Relaxed structures from a DFT study of the etch step *HfF3 + HF(g) → *HfF3-F + H (on 1 OH) (HF splitting its H-F bond; once the site has reacted with 3 HF) on bare monoclinic HfO2(001)

They can include metastable forms and reference structures, such as a clean host or a free molecule. Learned potentials proposed many of the starting structures, and made any amorphous part.

A slab (F2H2Hf32O64), relaxed in r2SCAN+rVV10 with the first 24 atoms held:
100
Lattice="10.179 0 0 0 10.3684 0 0 0 22.5" pbc="T T F"
O 4.043 3.686 6
O 9.132 3.686 6
O 4.043 8.87 6
O 9.132 8.87 6
O 1.29 1.035 6.263
O 6.38 1.035 6.263
O 1.29 6.219 6.263
O 6.38 6.219 6.263
Hf 2.806 4.949 6.895
Hf 7.896 4.949 6.895
Hf 2.806 10.133 6.895
Hf 7.896 10.133 6.895
Hf 0.106 2.399 7.099
Hf 5.196 2.399 7.099
Hf 0.106 7.583 7.099
Hf 5.196 7.583 7.099
O 1.55 3.67 7.667
O 6.64 3.67 7.667
O 1.55 8.854 7.667
O 6.64 8.854 7.667
O 3.633 1.3 7.998
O 8.723 1.3 7.998
O 3.633 6.484 7.998
O 8.723 6.484 7.998
O 3.924 3.973 8.598
O 9.017 3.962 8.585
O 3.926 9.148 8.586
O 9.024 9.152 8.564
O 0.877 1.597 8.99
O 5.965 1.591 8.994
O 0.876 6.775 8.975
O 5.96 6.774 8.989
Hf 7.577 7.972 9.447
Hf 2.466 2.814 9.476
Hf 7.556 2.811 9.468
Hf 2.47 7.986 9.469
Hf 4.749 0.223 9.821
Hf 9.837 0.227 9.814
Hf 4.735 5.426 9.832
Hf 9.847 5.409 9.813
O 1.226 4.155 10.315
O 6.304 4.169 10.298
O 6.304 9.313 10.298
O 1.236 9.353 10.297
O 3.187 1.301 10.738
O 8.268 1.297 10.731
O 3.182 6.48 10.719
O 8.29 6.469 10.695
O 8.708 9.024 11.108
O 3.571 3.839 11.208
O 8.653 3.826 11.181
O 3.615 9.038 11.175
O 0.507 6.212 11.613
O 0.438 1 11.67
O 5.527 0.972 11.675
O 5.556 6.216 11.693
Hf 7.129 4.931 12.088
Hf 2.062 4.974 12.115
Hf 7.153 10.089 12.072
Hf 2.075 10.154 12.101
Hf 9.518 7.627 12.429
Hf 4.287 2.34 12.493
Hf 9.354 2.343 12.489
Hf 4.392 7.662 12.51
O 5.814 3.642 12.951
O 0.666 3.717 12.965
O 0.928 8.775 12.966
O 5.982 8.803 13.057
O 8.007 6.437 13.277
O 2.888 6.514 13.345
O 7.809 1.2 13.356
O 2.693 1.311 13.375
O 8.419 9.026 13.697
O 8.165 3.874 13.85
O 3.264 9.15 13.836
O 3.067 3.951 13.873
O 5.061 1.571 14.342
O 10.148 1.563 14.327
O 0.206 6.756 14.277
O 5.259 6.844 14.43
Hf 7.06 7.698 14.705
Hf 1.462 2.832 14.776
Hf 6.54 2.846 14.836
Hf 1.796 7.922 14.811
Hf 9.232 5.286 14.916
Hf 8.733 0.27 15.044
Hf 3.999 5.409 15.002
Hf 3.648 0.386 15.207
O 5.404 4.179 15.731
O 0.195 9.347 15.673
O 0.399 4.139 15.774
O 7.725 1.702 15.946
O 7.943 6.363 15.89
O 2.68 6.495 15.925
O 7.26 9.324 15.949
O 2.489 1.695 16.019
F 2.631 9.207 16.268
H 6.518 9.758 16.424
H 0.635 9.648 16.48
F 5.01 10.355 16.558

A slab (F3H3Hf32O64), relaxed in r2SCAN+rVV10 with the first 24 atoms held:
102
Lattice="10.179 0 0 0 10.3684 0 0 0 22.5" pbc="T T F"
O 4.043 3.686 6
O 9.132 3.686 6
O 4.043 8.87 6
O 9.132 8.87 6
O 1.29 1.035 6.263
O 6.38 1.035 6.263
O 1.29 6.219 6.263
O 6.38 6.219 6.263
Hf 2.806 4.949 6.895
Hf 7.896 4.949 6.895
Hf 2.806 10.133 6.895
Hf 7.896 10.133 6.895
Hf 0.106 2.399 7.099
Hf 5.196 2.399 7.099
Hf 0.106 7.583 7.099
Hf 5.196 7.583 7.099
O 1.55 3.67 7.667
O 6.64 3.67 7.667
O 1.55 8.854 7.667
O 6.64 8.854 7.667
O 3.633 1.3 7.998
O 8.723 1.3 7.998
O 3.633 6.484 7.998
O 8.723 6.484 7.998
O 3.924 3.963 8.591
O 9.013 3.968 8.592
O 3.926 9.151 8.579
O 9.026 9.152 8.573
O 0.878 1.598 8.994
O 5.96 1.598 8.992
O 0.869 6.786 8.985
O 5.967 6.775 8.976
Hf 2.464 2.817 9.479
Hf 7.551 2.815 9.47
Hf 2.469 7.995 9.468
Hf 7.571 7.983 9.452
Hf 4.738 0.23 9.818
Hf 9.846 0.224 9.822
Hf 4.749 5.42 9.811
Hf 9.83 5.423 9.819
O 1.226 4.176 10.294
O 6.307 4.165 10.302
O 6.317 9.348 10.27
O 1.24 9.357 10.305
O 8.282 1.311 10.733
O 3.183 6.476 10.715
O 8.278 6.486 10.715
O 3.176 1.305 10.766
O 8.704 9.035 11.133
O 3.573 3.83 11.199
O 8.648 3.845 11.199
O 3.613 9.036 11.157
O 0.479 6.21 11.637
O 5.557 6.202 11.629
O 0.448 1.001 11.682
O 5.529 0.986 11.66
Hf 2.068 4.988 12.082
Hf 7.114 4.953 12.114
Hf 2.084 10.14 12.128
Hf 7.143 10.104 12.066
Hf 4.279 2.331 12.501
Hf 9.35 2.345 12.465
Hf 4.377 7.614 12.473
Hf 9.477 7.62 12.461
O 0.707 3.683 12.924
O 5.808 3.633 12.961
O 0.892 8.781 12.971
O 5.984 8.76 12.96
O 2.85 6.496 13.328
O 7.971 6.462 13.325
O 7.839 1.214 13.352
O 2.745 1.258 13.472
O 8.35 9.055 13.745
O 3.262 9.096 13.779
O 3.084 3.93 13.853
O 8.165 3.902 13.874
O 5.16 1.486 14.295
O 0.011 1.583 14.317
O 5.305 6.684 14.263
O 0.173 6.784 14.321
Hf 1.432 2.901 14.712
Hf 6.567 2.826 14.837
Hf 1.814 7.916 14.797
Hf 6.922 7.856 14.783
Hf 8.797 0.278 15.041
Hf 4.033 5.383 14.976
Hf 9.118 5.385 14.956
Hf 3.883 0.232 15.203
F 5.258 9.007 15.481
O 0.29 9.379 15.63
O 5.381 4.112 15.748
O 0.372 4.178 15.712
O 7.774 1.708 15.942
O 7.815 6.446 15.915
O 2.735 6.504 15.906
O 2.549 1.719 16.044
O 7.61 9.32 16.19
F 2.677 9.223 16.265
H 0.697 9.643 16.464
H 6.942 9.734 16.752
F 4.744 0.679 16.898
H 2.817 1.874 16.956

A slab (F3H3Hf32O64), relaxed in r2SCAN+rVV10 with the first 24 atoms held:
102
Lattice="10.179 0 0 0 10.3684 0 0 0 27.5" pbc="T T F"
O 4.043 3.686 6
O 9.132 3.686 6
O 4.043 8.87 6
O 9.132 8.87 6
O 1.29 1.035 6.263
O 6.38 1.035 6.263
O 1.29 6.219 6.263
O 6.38 6.219 6.263
Hf 2.806 4.949 6.895
Hf 7.896 4.949 6.895
Hf 2.806 10.133 6.895
Hf 7.896 10.133 6.895
Hf 0.106 2.399 7.099
Hf 5.196 2.399 7.099
Hf 0.106 7.583 7.099
Hf 5.196 7.583 7.099
O 1.55 3.67 7.667
O 6.64 3.67 7.667
O 1.55 8.854 7.667
O 6.64 8.854 7.667
O 3.633 1.3 7.998
O 8.723 1.3 7.998
O 3.633 6.484 7.998
O 8.723 6.484 7.998
O 3.924 3.963 8.59
O 9.013 3.968 8.592
O 3.926 9.151 8.579
O 9.027 9.152 8.573
O 0.878 1.597 8.994
O 5.961 1.598 8.992
O 0.869 6.785 8.986
O 5.968 6.775 8.976
Hf 2.465 2.816 9.478
Hf 7.552 2.814 9.469
Hf 2.469 7.994 9.467
Hf 7.572 7.982 9.451
Hf 4.739 0.229 9.818
Hf 9.847 0.223 9.822
Hf 4.749 5.419 9.811
Hf 9.831 5.422 9.819
O 1.227 4.175 10.293
O 6.309 4.164 10.301
O 6.318 9.347 10.27
O 1.24 9.357 10.305
O 8.282 1.31 10.733
O 3.183 6.474 10.714
O 8.278 6.484 10.715
O 3.176 1.304 10.767
O 8.705 9.034 11.134
O 3.574 3.829 11.198
O 8.649 3.844 11.198
O 3.613 9.035 11.156
O 0.48 6.208 11.637
O 5.557 6.201 11.629
O 0.449 0.999 11.682
O 5.529 0.985 11.66
Hf 2.069 4.987 12.082
Hf 7.115 4.952 12.113
Hf 2.084 10.139 12.128
Hf 7.144 10.103 12.066
Hf 4.279 2.33 12.501
Hf 9.351 2.344 12.465
Hf 4.378 7.613 12.474
Hf 9.478 7.619 12.462
O 0.709 3.682 12.924
O 5.809 3.632 12.96
O 0.893 8.78 12.971
O 5.985 8.759 12.96
O 2.851 6.494 13.328
O 7.971 6.462 13.325
O 7.839 1.213 13.352
O 2.746 1.257 13.472
O 8.352 9.054 13.745
O 3.263 9.095 13.78
O 3.086 3.929 13.852
O 8.166 3.901 13.874
O 5.16 1.485 14.295
O 0.012 1.582 14.317
O 5.305 6.684 14.264
O 0.173 6.784 14.322
Hf 1.433 2.9 14.711
Hf 6.568 2.825 14.837
Hf 1.815 7.915 14.798
Hf 6.923 7.856 14.784
Hf 8.798 0.277 15.041
Hf 4.033 5.382 14.976
Hf 9.118 5.384 14.956
Hf 3.884 0.231 15.204
F 5.259 9.008 15.481
O 0.292 9.379 15.63
O 5.382 4.111 15.747
O 0.372 4.177 15.711
O 7.775 1.707 15.942
O 7.816 6.446 15.916
O 2.736 6.502 15.906
O 2.549 1.719 16.044
O 7.612 9.318 16.19
F 2.678 9.221 16.265
H 0.701 9.643 16.464
H 6.947 9.73 16.756
F 4.745 0.679 16.899
H 2.818 1.879 16.956

A slab (F4H4Hf32O64), relaxed in r2SCAN+rVV10 with the first 24 atoms held:
104
Lattice="10.179 0 0 0 10.3684 0 0 0 27.5" pbc="T T F"
O 4.043 3.686 6
O 9.132 3.686 6
O 4.043 8.87 6
O 9.132 8.87 6
O 1.29 1.035 6.263
O 6.38 1.035 6.263
O 1.29 6.219 6.263
O 6.38 6.219 6.263
Hf 2.806 4.949 6.895
Hf 7.896 4.949 6.895
Hf 2.806 10.133 6.895
Hf 7.896 10.133 6.895
Hf 0.106 2.399 7.099
Hf 5.196 2.399 7.099
Hf 0.106 7.583 7.099
Hf 5.196 7.583 7.099
O 1.55 3.67 7.667
O 6.64 3.67 7.667
O 1.55 8.854 7.667
O 6.64 8.854 7.667
O 3.633 1.3 7.998
O 8.723 1.3 7.998
O 3.633 6.484 7.998
O 8.723 6.484 7.998
O 3.924 3.964 8.591
O 9.014 3.968 8.591
O 3.926 9.151 8.58
O 9.026 9.152 8.572
O 0.877 1.599 8.995
O 5.96 1.599 8.994
O 0.868 6.786 8.987
O 5.966 6.776 8.979
Hf 2.464 2.817 9.478
Hf 7.552 2.816 9.469
Hf 2.47 7.994 9.467
Hf 7.572 7.983 9.452
Hf 4.739 0.23 9.818
Hf 9.845 0.224 9.82
Hf 4.748 5.419 9.812
Hf 9.831 5.423 9.82
O 1.229 4.18 10.292
O 6.31 4.167 10.3
O 1.24 9.358 10.301
O 6.319 9.35 10.269
O 8.28 1.31 10.733
O 3.183 6.475 10.716
O 8.276 6.484 10.716
O 3.176 1.306 10.764
O 8.705 9.034 11.133
O 3.574 3.831 11.2
O 8.651 3.845 11.195
O 3.612 9.034 11.158
O 0.476 6.207 11.642
O 5.555 6.198 11.634
O 0.448 0.999 11.679
O 5.527 0.984 11.663
Hf 2.068 4.988 12.085
Hf 7.12 4.954 12.112
Hf 2.08 10.138 12.122
Hf 7.145 10.105 12.066
Hf 4.281 2.334 12.499
Hf 9.352 2.345 12.465
Hf 4.377 7.609 12.475
Hf 9.477 7.621 12.464
O 0.716 3.674 12.917
O 5.816 3.628 12.954
O 0.894 8.779 12.969
O 5.985 8.755 12.953
O 2.846 6.499 13.333
O 7.967 6.466 13.327
O 7.835 1.217 13.354
O 2.751 1.253 13.465
O 8.35 9.059 13.745
O 3.257 9.106 13.783
O 3.087 3.931 13.858
O 8.171 3.906 13.87
O 5.152 1.492 14.306
O 0.007 1.587 14.313
O 5.293 6.696 14.274
O 0.167 6.791 14.329
Hf 1.43 2.902 14.719
Hf 6.574 2.826 14.83
Hf 1.812 7.915 14.805
Hf 6.918 7.862 14.784
Hf 8.8 0.278 15.043
Hf 4.031 5.382 14.988
Hf 9.111 5.391 14.961
Hf 3.855 0.24 15.179
F 5.262 9.045 15.465
O 0.304 9.388 15.632
O 5.395 4.116 15.74
O 0.365 4.181 15.708
O 7.773 1.706 15.942
O 2.729 6.504 15.91
O 7.806 6.452 15.916
O 2.524 1.694 16.026
O 7.621 9.314 16.193
F 2.699 9.221 16.271
H 0.708 9.656 16.467
H 6.961 9.725 16.764
F 4.802 0.672 16.912
H 2.683 1.88 16.979
H 4.162 1.49 17.999
F 3.486 2.016 18.437

A slab (F4H4Hf32O64), relaxed in r2SCAN+rVV10 with the first 24 atoms held:
104
Lattice="10.179 0 0 0 10.3684 0 0 0 27.5" pbc="T T F"
O 4.043 3.686 6
O 9.132 3.686 6
O 4.043 8.87 6
O 9.132 8.87 6
O 1.29 1.035 6.263
O 6.38 1.035 6.263
O 1.29 6.219 6.263
O 6.38 6.219 6.263
Hf 2.806 4.949 6.895
Hf 7.896 4.949 6.895
Hf 2.806 10.133 6.895
Hf 7.896 10.133 6.895
Hf 0.106 2.399 7.099
Hf 5.196 2.399 7.099
Hf 0.106 7.583 7.099
Hf 5.196 7.583 7.099
O 1.55 3.67 7.667
O 6.64 3.67 7.667
O 1.55 8.854 7.667
O 6.64 8.854 7.667
O 3.633 1.3 7.998
O 8.723 1.3 7.998
O 3.633 6.484 7.998
O 8.723 6.484 7.998
O 3.924 3.964 8.591
O 9.014 3.968 8.591
O 3.926 9.151 8.579
O 9.026 9.152 8.572
O 0.877 1.599 8.995
O 5.959 1.599 8.994
O 0.868 6.786 8.986
O 5.966 6.777 8.979
Hf 2.465 2.816 9.478
Hf 7.552 2.815 9.469
Hf 2.47 7.993 9.467
Hf 7.572 7.983 9.452
Hf 4.739 0.229 9.818
Hf 9.845 0.224 9.82
Hf 4.749 5.418 9.812
Hf 9.831 5.422 9.82
O 1.23 4.18 10.291
O 6.311 4.167 10.299
O 1.24 9.357 10.301
O 6.32 9.35 10.268
O 8.28 1.309 10.733
O 3.183 6.475 10.716
O 8.277 6.483 10.715
O 3.176 1.305 10.764
O 8.706 9.033 11.133
O 3.575 3.83 11.2
O 8.651 3.844 11.195
O 3.613 9.033 11.158
O 0.477 6.206 11.642
O 5.555 6.197 11.634
O 0.448 0.998 11.68
O 5.527 0.983 11.664
Hf 2.068 4.987 12.085
Hf 7.12 4.953 12.111
Hf 2.081 10.137 12.122
Hf 7.145 10.104 12.066
Hf 4.282 2.334 12.5
Hf 9.352 2.345 12.465
Hf 4.377 7.608 12.475
Hf 9.477 7.62 12.464
O 0.716 3.674 12.917
O 5.817 3.627 12.954
O 0.895 8.778 12.969
O 5.986 8.754 12.952
O 2.847 6.497 13.333
O 7.967 6.466 13.327
O 7.835 1.215 13.354
O 2.752 1.252 13.464
O 8.351 9.058 13.745
O 3.257 9.104 13.783
O 3.088 3.93 13.858
O 8.172 3.905 13.869
O 5.153 1.492 14.308
O 0.008 1.585 14.311
O 5.294 6.694 14.274
O 0.169 6.788 14.328
Hf 1.43 2.901 14.718
Hf 6.576 2.825 14.831
Hf 1.813 7.913 14.805
Hf 6.918 7.861 14.784
Hf 8.801 0.277 15.043
Hf 4.033 5.38 14.989
Hf 9.112 5.39 14.961
Hf 3.855 0.238 15.178
F 5.264 9.044 15.465
O 0.306 9.388 15.632
O 5.398 4.116 15.741
O 0.367 4.181 15.707
O 7.775 1.705 15.943
O 7.805 6.45 15.915
O 2.728 6.501 15.91
O 2.519 1.688 16.024
O 7.621 9.314 16.192
F 2.699 9.219 16.271
H 0.709 9.654 16.468
H 6.964 9.722 16.769
F 4.796 0.671 16.915
H 2.653 1.848 16.986
H 4.119 1.435 18.017
F 3.424 1.928 18.465

A slab (F4H4Hf32O64), relaxed in r2SCAN+rVV10 with the first 24 atoms held:
104
Lattice="10.179 0 0 0 10.3684 0 0 0 27.5" pbc="T T F"
O 4.043 3.686 6
O 9.132 3.686 6
O 4.043 8.87 6
O 9.132 8.87 6
O 1.29 1.035 6.263
O 6.38 1.035 6.263
O 1.29 6.219 6.263
O 6.38 6.219 6.263
Hf 2.806 4.949 6.895
Hf 7.896 4.949 6.895
Hf 2.806 10.133 6.895
Hf 7.896 10.133 6.895
Hf 0.106 2.399 7.099
Hf 5.196 2.399 7.099
Hf 0.106 7.583 7.099
Hf 5.196 7.583 7.099
O 1.55 3.67 7.667
O 6.64 3.67 7.667
O 1.55 8.854 7.667
O 6.64 8.854 7.667
O 3.633 1.3 7.998
O 8.723 1.3 7.998
O 3.633 6.484 7.998
O 8.723 6.484 7.998
O 3.927 3.964 8.573
O 9.021 3.971 8.587
O 3.917 9.15 8.611
O 9.016 9.157 8.569
O 0.872 1.6 8.988
O 5.958 1.601 8.998
O 0.874 6.781 8.988
O 5.963 6.783 8.985
Hf 2.466 2.82 9.466
Hf 7.56 2.819 9.469
Hf 2.456 7.999 9.484
Hf 7.573 7.977 9.456
Hf 4.758 0.23 9.836
Hf 9.801 0.25 9.799
Hf 4.75 5.405 9.801
Hf 9.833 5.421 9.833
O 1.215 4.159 10.312
O 6.341 4.193 10.27
O 6.326 9.34 10.281
O 1.201 9.374 10.277
O 8.258 1.311 10.731
O 3.202 6.48 10.716
O 8.281 6.487 10.717
O 3.168 1.306 10.751
O 8.726 9.045 11.145
O 3.588 3.822 11.152
O 8.684 3.854 11.184
O 3.566 9.033 11.239
O 5.559 6.165 11.649
O 5.521 0.963 11.673
O 0.441 1.07 11.654
O 0.491 6.239 11.653
Hf 2.019 10.222 12.041
Hf 2.087 4.971 12.084
Hf 7.146 4.95 12.095
Hf 7.154 10.116 12.081
Hf 4.271 2.33 12.508
Hf 9.38 2.411 12.528
Hf 4.379 7.538 12.462
Hf 9.507 7.653 12.492
O 5.862 3.569 12.863
O 0.693 3.787 13.037
O 1 8.815 13.028
O 5.971 8.764 12.953
O 2.854 6.423 13.343
O 7.939 6.519 13.315
O 7.851 1.254 13.353
O 2.824 1.092 13.464
O 3.118 3.86 13.749
O 8.364 9.108 13.747
O 8.167 3.945 13.816
O 3.442 8.905 14.062
O 5.119 1.564 14.34
O 0.026 1.673 14.36
O 0.11 6.846 14.374
O 5.191 6.834 14.377
H 4.101 8.441 14.636
Hf 6.593 2.862 14.791
Hf 6.886 7.922 14.794
Hf 1.411 3.098 14.881
Hf 1.688 7.982 14.938
Hf 3.92 5.331 15.042
Hf 9.001 5.454 14.964
Hf 8.81 0.35 15.053
Hf 3.831 0.39 15.333
O 5.557 4.284 15.597
F 5.292 9.227 15.612
O 0.279 9.449 15.728
O 0.104 4.212 15.796
O 7.769 1.749 15.946
O 7.737 6.532 15.936
O 2.731 6.693 15.937
F 2.183 1.473 15.963
O 7.656 9.355 16.192
O 2.746 4.044 16.258
F 2.664 9.339 16.365
H 0.754 9.828 16.479
H 7.037 9.747 16.816
F 4.614 1.044 16.946
H 2.301 4.469 16.998
